Relaxed structures from a DFT study of interstitial Cl at the 90° Shockley partial in Si (Fd-3m)

They can include metastable forms and reference structures, such as a clean host or a free molecule. Learned potentials proposed many of the starting structures, and made any amorphous part.

The defect in the dipole's cell (ClSi576, charge -1), relaxed in r2SCAN:
577
Lattice="18.8602 -18.9094 0.0129 21.0645 18.9094 -0.0214 0 0 15.3992" pbc="T T T"
Si 19.639 -16.149 0.017
Si 21.828 -15.348 0.018
Si 21.735 -12.991 0.013
Si 17.29 -12.201 0.011
Si 23.921 -12.162 0.014
Si 17.255 -9.838 0.009
Si 23.891 -9.821 0.011
Si 19.479 -9.056 0.011
Si 19.506 -6.698 0.013
Si 26.113 -6.7 0.005
Si 8.265 -5.875 0.005
Si 15.068 -5.894 0.004
Si 21.73 -5.907 0.012
Si 28.329 -5.939 0.028
Si 21.834 -3.551 0.015
Si 28.363 -3.594 0.02
Si 15.17 -3.532 0.006
Si 3.681 -2.753 0.019
Si 17.438 -2.759 0.009
Si 24.062 -2.754 0.007
Si 17.754 -0.414 0.019
Si 1.087 0.399 0.034
Si 19.988 0.396 0.003
Si 20.28 2.743 0.01
Si 7.345 2.792 0.001
Si 13.758 2.889 0.02
Si 22.525 3.546 0.006
Si 15.97 3.595 0.012
Si 36.228 3.555 -0.008
Si 16.028 5.931 0.016
Si 22.634 5.903 0.003
Si 18.239 6.703 0.009
Si 24.872 6.688 0
Si 18.256 9.049 0.013
Si 11.642 9.062 0
Si 24.902 9.054 -0.001
Si 13.848 9.827 0.039
Si 20.463 9.847 0.002
Si 27.133 9.844 0.004
Si 20.426 12.203 0.001
Si 27.108 12.217 -0.004
Si 16.015 12.94 -0.003
Si 22.634 12.997 -0.004
Si 22.538 15.355 -0.005
Si 18.095 16.134 -0.007
Si 30.576 -2.865 0.144
Si 3.352 -0.395 0.083
Si 7.636 0.43 0.071
Si 13.818 12.164 0.077
Si 13.36 0.607 0.265
Si 31.186 -0.611 0.428
Si 11.146 0.615 1.256
Si 33.326 -0.588 1.633
Si 29.682 0.578 1.665
Si 11.725 -3.424 1.804
Si 10.588 2.866 1.761
Si 16.313 -16.147 1.936
Si 18.517 -15.346 1.941
Si 18.416 -12.99 1.935
Si 25.025 -12.958 1.924
Si 13.898 -12.24 1.925
Si 20.624 -12.201 1.936
Si 13.893 -9.852 1.922
Si 20.587 -9.846 1.933
Si 27.183 -9.818 1.912
Si 16.129 -9.059 1.935
Si 29.402 -9.092 1.935
Si 9.434 -9.032 1.934
Si 22.796 -9.046 1.937
Si 29.389 -6.769 1.945
Si 16.162 -6.687 1.94
Si 22.818 -6.696 1.936
Si 9.44 -6.631 1.925
Si 18.405 -5.909 1.939
Si 25.034 -5.914 1.931
Si 11.688 -5.821 1.866
Si 25.121 -3.561 1.932
Si 4.837 -3.529 1.947
Si 18.513 -3.549 1.943
Si 33.728 -2.878 1.931
Si 20.756 -2.752 1.935
Si 14.059 -2.704 1.909
Si 27.576 -0.45 1.873
Si 21.059 -0.404 1.923
Si 23.325 0.395 1.877
Si 37.697 0.402 1.917
Si 16.986 2.747 1.941
Si 23.638 2.741 1.918
Si 4.078 2.762 1.933
Si 30.346 2.848 1.861
Si 32.733 3.423 1.883
Si 19.212 3.54 1.936
Si 25.922 3.505 1.905
Si 6.231 3.609 1.905
Si 12.724 3.725 1.925
Si 32.724 5.831 1.899
Si 19.313 5.894 1.932
Si 26 5.879 1.913
Si 12.742 6.033 1.936
Si 28.253 6.65 1.939
Si 14.959 6.732 1.94
Si 21.535 6.696 1.928
Si 8.344 6.768 1.865
Si 28.271 9.043 1.928
Si 21.565 9.056 1.927
Si 17.157 9.844 1.935
Si 23.788 9.85 1.923
Si 17.116 12.188 1.933
Si 23.761 12.214 1.922
Si 19.308 12.988 1.925
Si 25.983 13.015 1.923
Si 19.205 15.339 1.918
Si 21.392 16.144 1.916
Si 21.074 18.502 1.926
Si 31.576 -5.985 2.039
Si 27.349 -2.808 1.957
Si 7.062 -2.702 1.954
Si 14.543 -0.379 2.01
Si 4.485 0.416 2
Si 16.76 0.395 1.965
Si 14.958 9.06 1.953
Si 31.547 -3.645 2.112
Si 6.798 -0.336 2.107
Si 11.247 -0.343 3.463
Cl 30.711 0.363 3.591
Si 34.22 0.328 3.691
Si 9.476 3.683 3.695
Si 15.051 -13.015 3.849
Si 26.079 -9.077 3.846
Si 12.774 -9.028 3.84
Si 12.792 -6.632 3.82
Si 10.665 -2.647 3.752
Si 24.327 -0.41 3.827
Si 36.546 -0.418 3.788
Si 1.1 0.404 3.843
Si 26.556 0.391 3.793
Si 33.947 2.7 3.809
Si 13.701 2.778 3.83
Si 22.538 3.541 3.843
Si 36.183 3.525 3.825
Si 22.644 5.903 3.846
Si 9.453 6.007 3.767
Si 31.61 6.642 3.84
Si 24.887 6.689 3.838
Si 24.92 9.064 3.841
Si 27.155 9.869 3.846
Si 20.416 12.193 3.848
Si 27.152 12.26 3.841
Si 22.622 12.987 3.844
Si 22.518 15.343 3.839
Si 18.097 16.146 3.842
Si 19.643 -16.147 3.865
Si 21.83 -15.343 3.868
Si 21.729 -12.994 3.861
Si 17.277 -12.219 3.857
Si 23.922 -12.198 3.859
Si 10.549 -9.865 3.854
Si 17.252 -9.854 3.856
Si 23.879 -9.856 3.858
Si 19.476 -9.066 3.858
Si 26.069 -6.751 3.86
Si 19.509 -6.707 3.858
Si 28.284 -6.055 3.871
Si 15.05 -5.873 3.862
Si 21.731 -5.908 3.859
Si 8.327 -5.798 3.858
Si 28.276 -3.749 3.894
Si 21.835 -3.554 3.854
Si 34.802 -3.608 3.883
Si 15.127 -3.499 3.87
Si 8.317 -3.385 3.851
Si 3.655 -2.763 3.861
Si 24.061 -2.76 3.853
Si 17.415 -2.749 3.868
Si 3.335 -0.403 3.867
Si 17.734 -0.404 3.925
Si 13.444 0.421 3.901
Si 19.999 0.392 3.875
Si 20.293 2.741 3.856
Si 27.004 2.719 3.867
Si 7.301 2.894 3.856
Si 29.332 3.422 3.942
Si 15.92 3.546 3.86
Si 29.367 5.826 3.889
Si 16.006 5.898 3.862
Si 18.221 6.682 3.854
Si 11.647 6.77 3.856
Si 18.245 9.033 3.853
Si 11.637 9.091 3.866
Si 13.856 9.814 3.882
Si 20.452 9.836 3.851
Si 13.835 12.139 3.917
Si 16.014 12.956 3.866
Si 30.43 -2.976 4.124
Si 7.713 0.604 4.122
Si 9.918 0.607 5.123
Si 29.863 -0.926 5.178
Si 27.574 -0.623 5.635
Si 10.455 2.851 5.628
Si 11.715 -3.434 5.737
Si 33.39 -0.458 5.747
Si 37.689 0.392 5.703
Si 8.357 6.744 5.718
Si 21.099 18.509 5.739
Si 16.286 -16.159 5.776
Si 18.497 -15.36 5.785
Si 18.405 -13.002 5.785
Si 25.022 -12.946 5.797
Si 13.927 -12.216 5.776
Si 20.615 -12.213 5.786
Si 20.575 -9.858 5.786
Si 13.905 -9.839 5.765
Si 27.187 -9.834 5.766
Si 16.139 -9.056 5.778
Si 22.782 -9.067 5.783
Si 29.394 -9.075 5.804
Si 9.432 -9.042 5.78
Si 29.386 -6.753 5.818
Si 16.171 -6.69 5.776
Si 22.793 -6.722 5.788
Si 9.438 -6.642 5.779
Si 25.003 -5.957 5.788
Si 18.412 -5.913 5.781
Si 11.682 -5.83 5.759
Si 18.523 -3.557 5.78
Si 25.033 -3.624 5.798
Si 4.821 -3.547 5.775
Si 27.238 -2.924 5.807
Si 20.767 -2.756 5.781
Si 33.696 -2.817 5.803
Si 7.032 -2.706 5.766
Si 14.021 -2.698 5.818
Si 21.072 -0.411 5.787
Si 4.325 0.41 5.816
Si 16.601 0.401 5.847
Si 23.307 0.404 5.766
Si 16.974 2.742 5.786
Si 4.081 2.773 5.779
Si 23.615 2.75 5.776
Si 19.208 3.534 5.776
Si 25.88 3.535 5.774
Si 32.837 3.491 5.783
Si 6.239 3.629 5.799
Si 12.671 3.579 5.756
Si 12.711 5.924 5.766
Si 19.311 5.893 5.777
Si 25.984 5.899 5.772
Si 32.769 5.872 5.765
Si 14.925 6.688 5.786
Si 21.536 6.687 5.771
Si 28.236 6.668 5.788
Si 14.941 9.029 5.803
Si 21.564 9.047 5.772
Si 28.266 9.054 5.773
Si 17.149 9.81 5.778
Si 23.788 9.837 5.767
Si 17.121 12.153 5.775
Si 23.755 12.201 5.764
Si 19.306 12.984 5.772
Si 25.975 13 5.763
Si 19.212 15.341 5.766
Si 21.4 16.146 5.764
Si 31.606 -6.058 5.879
Si 6.533 -0.371 5.879
Si 14.279 -0.339 5.947
Si 30.608 2.66 5.911
Si 31.593 -3.748 5.971
Si 31.267 0.372 6.47
Si 9.822 -0.371 7.309
Si 10.415 -2.679 7.594
Si 26.689 0.353 7.609
Si 34.517 0.352 7.619
Si 9.472 3.672 7.588
Si 9.445 5.995 7.645
Si 19.639 -16.15 7.71
Si 21.828 -15.348 7.714
Si 15.063 -13.002 7.707
Si 21.735 -12.992 7.711
Si 17.284 -12.208 7.711
Si 23.921 -12.163 7.713
Si 10.549 -9.861 7.708
Si 17.251 -9.844 7.709
Si 23.891 -9.821 7.711
Si 12.781 -9.051 7.691
Si 19.475 -9.059 7.711
Si 26.1 -9.04 7.692
Si 12.813 -6.668 7.67
Si 19.502 -6.701 7.713
Si 26.115 -6.7 7.712
Si 8.263 -5.877 7.702
Si 15.065 -5.899 7.703
Si 21.725 -5.909 7.714
Si 28.332 -5.937 7.738
Si 34.813 -3.653 7.698
Si 21.821 -3.552 7.718
Si 8.19 -3.504 7.694
Si 15.168 -3.535 7.704
Si 3.68 -2.752 7.713
Si 17.437 -2.76 7.705
Si 24.046 -2.756 7.72
Si 17.752 -0.414 7.712
Si 24.397 -0.414 7.666
Si 36.73 -0.419 7.665
Si 1.09 0.398 7.72
Si 19.987 0.395 7.693
Si 20.279 2.743 7.706
Si 27.01 2.707 7.673
Si 34.009 2.693 7.707
Si 7.345 2.791 7.7
Si 13.758 2.889 7.718
Si 29.311 3.448 7.746
Si 22.525 3.544 7.702
Si 36.218 3.542 7.698
Si 15.97 3.595 7.708
Si 29.359 5.843 7.71
Si 16.027 5.931 7.711
Si 22.632 5.902 7.7
Si 31.605 6.648 7.689
Si 11.651 6.732 7.688
Si 18.238 6.703 7.703
Si 24.871 6.685 7.699
Si 18.255 9.05 7.706
Si 11.643 9.054 7.7
Si 24.901 9.051 7.697
Si 13.857 9.796 7.741
Si 20.462 9.846 7.697
Si 27.134 9.836 7.699
Si 20.425 12.201 7.695
Si 27.108 12.212 7.692
Si 16.025 12.923 7.699
Si 22.633 12.996 7.69
Si 22.538 15.354 7.688
Si 18.106 16.125 7.694
Si 28.372 -3.588 7.758
Si 3.354 -0.394 7.773
Si 7.636 0.429 7.769
Si 13.838 12.122 7.787
Si 30.6 -2.863 7.908
Si 13.361 0.606 7.962
Si 31.194 -0.647 8.564
Si 11.146 0.614 8.954
Si 33.41 -0.63 9.428
Si 11.725 -3.424 9.503
Si 10.588 2.864 9.46
Si 16.328 -16.148 9.632
Si 18.527 -15.345 9.638
Si 18.42 -12.989 9.633
Si 25.024 -12.96 9.624
Si 13.893 -12.253 9.629
Si 20.627 -12.2 9.634
Si 13.889 -9.861 9.623
Si 20.588 -9.845 9.632
Si 27.182 -9.823 9.613
Si 16.125 -9.064 9.635
Si 29.402 -9.103 9.635
Si 9.431 -9.032 9.632
Si 22.796 -9.045 9.637
Si 29.394 -6.783 9.648
Si 16.159 -6.69 9.639
Si 22.817 -6.696 9.637
Si 9.438 -6.63 9.622
Si 18.401 -5.911 9.639
Si 25.031 -5.913 9.634
Si 11.687 -5.821 9.564
Si 25.111 -3.562 9.638
Si 4.835 -3.526 9.642
Si 18.505 -3.55 9.644
Si 20.746 -2.753 9.639
Si 14.059 -2.704 9.608
Si 21.032 -0.403 9.624
Si 27.579 -0.434 9.608
Si 23.286 0.399 9.585
Si 37.733 0.403 9.603
Si 16.984 2.749 9.639
Si 23.622 2.743 9.623
Si 4.077 2.761 9.63
Si 32.726 3.385 9.619
Si 19.21 3.541 9.633
Si 25.907 3.507 9.619
Si 6.23 3.607 9.604
Si 12.724 3.722 9.624
Si 32.719 5.804 9.609
Si 19.31 5.896 9.63
Si 25.992 5.88 9.618
Si 12.744 6.03 9.636
Si 14.963 6.72 9.642
Si 21.532 6.697 9.625
Si 28.246 6.651 9.643
Si 8.343 6.764 9.565
Si 28.267 9.045 9.625
Si 21.562 9.056 9.625
Si 17.162 9.834 9.635
Si 23.785 9.851 9.619
Si 17.126 12.177 9.635
Si 23.758 12.215 9.619
Si 19.316 12.981 9.625
Si 25.98 13.02 9.615
Si 19.217 15.331 9.617
Si 21.401 16.141 9.614
Si 21.098 18.501 9.617
Si 31.593 -6.036 9.739
Si 33.763 -2.929 9.651
Si 27.327 -2.789 9.673
Si 7.061 -2.701 9.652
Si 14.544 -0.378 9.708
Si 4.483 0.416 9.696
Si 16.761 0.395 9.662
Si 30.373 2.655 9.719
Si 14.965 9.045 9.659
Si 31.582 -3.713 9.827
Si 6.796 -0.336 9.804
Si 29.758 0.359 10.058
Si 11.247 -0.341 11.163
Si 34.34 0.351 11.38
Si 9.475 3.681 11.395
Si 15.065 -13.006 11.548
Si 26.083 -9.071 11.544
Si 12.775 -9.024 11.538
Si 12.793 -6.628 11.519
Si 8.316 -3.381 11.549
Si 10.665 -2.645 11.451
Si 24.281 -0.407 11.532
Si 36.621 -0.418 11.484
Si 1.109 0.405 11.544
Si 26.493 0.381 11.499
Si 33.997 2.71 11.51
Si 13.701 2.778 11.531
Si 22.526 3.546 11.545
Si 36.217 3.538 11.525
Si 22.636 5.907 11.546
Si 9.453 6.005 11.467
Si 24.877 6.697 11.537
Si 31.608 6.652 11.537
Si 24.914 9.071 11.539
Si 27.146 9.889 11.533
Si 27.147 12.273 11.534
Si 22.624 12.986 11.545
Si 22.521 15.342 11.541
Si 18.118 16.138 11.543
Si 19.65 -16.146 11.564
Si 21.835 -15.342 11.567
Si 21.732 -12.992 11.56
Si 17.288 -12.212 11.555
Si 23.925 -12.195 11.558
Si 10.549 -9.858 11.551
Si 23.883 -9.852 11.558
Si 17.256 -9.849 11.555
Si 19.479 -9.063 11.557
Si 19.508 -6.705 11.558
Si 26.079 -6.743 11.557
Si 28.295 -6.042 11.564
Si 15.05 -5.871 11.562
Si 21.729 -5.907 11.56
Si 8.325 -5.793 11.555
Si 28.312 -3.734 11.574
Si 21.828 -3.555 11.557
Si 34.832 -3.635 11.595
Si 15.126 -3.497 11.571
Si 3.657 -2.763 11.561
Si 24.049 -2.758 11.556
Si 17.413 -2.748 11.57
Si 3.34 -0.403 11.568
Si 17.727 -0.402 11.627
Si 13.446 0.421 11.601
Si 19.988 0.394 11.581
Si 20.283 2.744 11.557
Si 26.986 2.708 11.572
Si 7.3 2.893 11.556
Si 15.921 3.544 11.563
Si 29.313 3.456 11.65
Si 16.007 5.895 11.568
Si 29.358 5.852 11.593
Si 18.222 6.68 11.557
Si 11.648 6.766 11.557
Si 18.247 9.03 11.557
Si 11.64 9.085 11.566
Si 13.862 9.799 11.588
Si 20.454 9.835 11.553
Si 13.848 12.119 11.624
Si 20.418 12.191 11.552
Si 16.028 12.935 11.573
Si 30.449 -2.877 11.739
Si 7.71 0.603 11.822
Si 29.874 -0.625 12.218
Si 9.916 0.607 12.823
Si 27.678 -0.605 13.244
Si 10.454 2.851 13.328
Si 11.716 -3.43 13.436
Si 33.464 -0.428 13.369
Si 37.718 0.399 13.412
Si 8.358 6.746 13.417
Si 21.116 18.51 13.446
Si 16.304 -16.152 13.477
Si 18.511 -15.355 13.487
Si 18.412 -12.997 13.485
Si 25.023 -12.945 13.497
Si 13.942 -12.198 13.471
Si 20.62 -12.208 13.486
Si 20.58 -9.853 13.486
Si 13.912 -9.825 13.462
Si 27.19 -9.83 13.464
Si 22.788 -9.06 13.482
Si 29.398 -9.07 13.5
Si 9.431 -9.028 13.474
Si 16.145 -9.048 13.477
Si 16.174 -6.684 13.476
Si 22.802 -6.714 13.486
Si 29.391 -6.748 13.508
Si 9.439 -6.633 13.477
Si 31.601 -6.016 13.55
Si 18.414 -5.91 13.482
Si 25.012 -5.941 13.481
Si 11.684 -5.825 13.457
Si 18.523 -3.555 13.483
Si 25.064 -3.606 13.484
Si 4.821 -3.545 13.478
Si 27.27 -2.889 13.471
Si 20.766 -2.755 13.485
Si 33.701 -2.8 13.48
Si 7.032 -2.705 13.468
Si 14.021 -2.696 13.519
Si 21.062 -0.409 13.495
Si 4.322 0.409 13.521
Si 23.287 0.408 13.473
Si 16.974 2.741 13.49
Si 30.634 2.714 13.535
Si 4.081 2.773 13.481
Si 23.605 2.754 13.475
Si 19.207 3.535 13.482
Si 25.865 3.546 13.465
Si 32.861 3.528 13.457
Si 6.239 3.63 13.5
Si 12.671 3.578 13.457
Si 12.711 5.924 13.468
Si 19.31 5.893 13.481
Si 25.978 5.911 13.468
Si 32.787 5.901 13.455
Si 14.925 6.688 13.493
Si 21.535 6.689 13.475
Si 28.214 6.729 13.461
Si 14.941 9.029 13.514
Si 21.564 9.049 13.475
Si 28.255 9.096 13.46
Si 17.151 9.806 13.485
Si 23.787 9.84 13.469
Si 17.125 12.147 13.486
Si 23.755 12.204 13.467
Si 19.309 12.983 13.476
Si 25.975 13.002 13.465
Si 19.217 15.34 13.473
Si 21.405 16.146 13.469
Si 31.577 -3.696 13.6
Si 6.532 -0.371 13.582
Si 14.28 -0.338 13.649
Si 16.601 0.401 13.553
Si 31.284 0.404 13.717
Si 9.822 -0.37 15.01
Si 26.734 0.353 15.236
Si 10.416 -2.678 15.294
Si 24.427 -0.415 15.34
Si 34.517 0.384 15.282
Si 27.02 2.72 15.345
Si 29.287 3.572 15.316
Si 9.472 3.675 15.288
Si 9.445 5.998 15.344
Si 15.07 -12.99 15.403
Si 10.554 -9.84 15.402
Si 12.787 -9.039 15.388
Si 26.1 -9.04 15.389
Si 12.816 -6.659 15.37
Si 34.794 -3.632 15.39
Si 8.192 -3.503 15.395
Si 36.724 -0.41 15.359
Si 34.018 2.721 15.382
Si 29.351 5.934 15.359
Si 11.651 6.738 15.388
Si 31.614 6.677 15.374
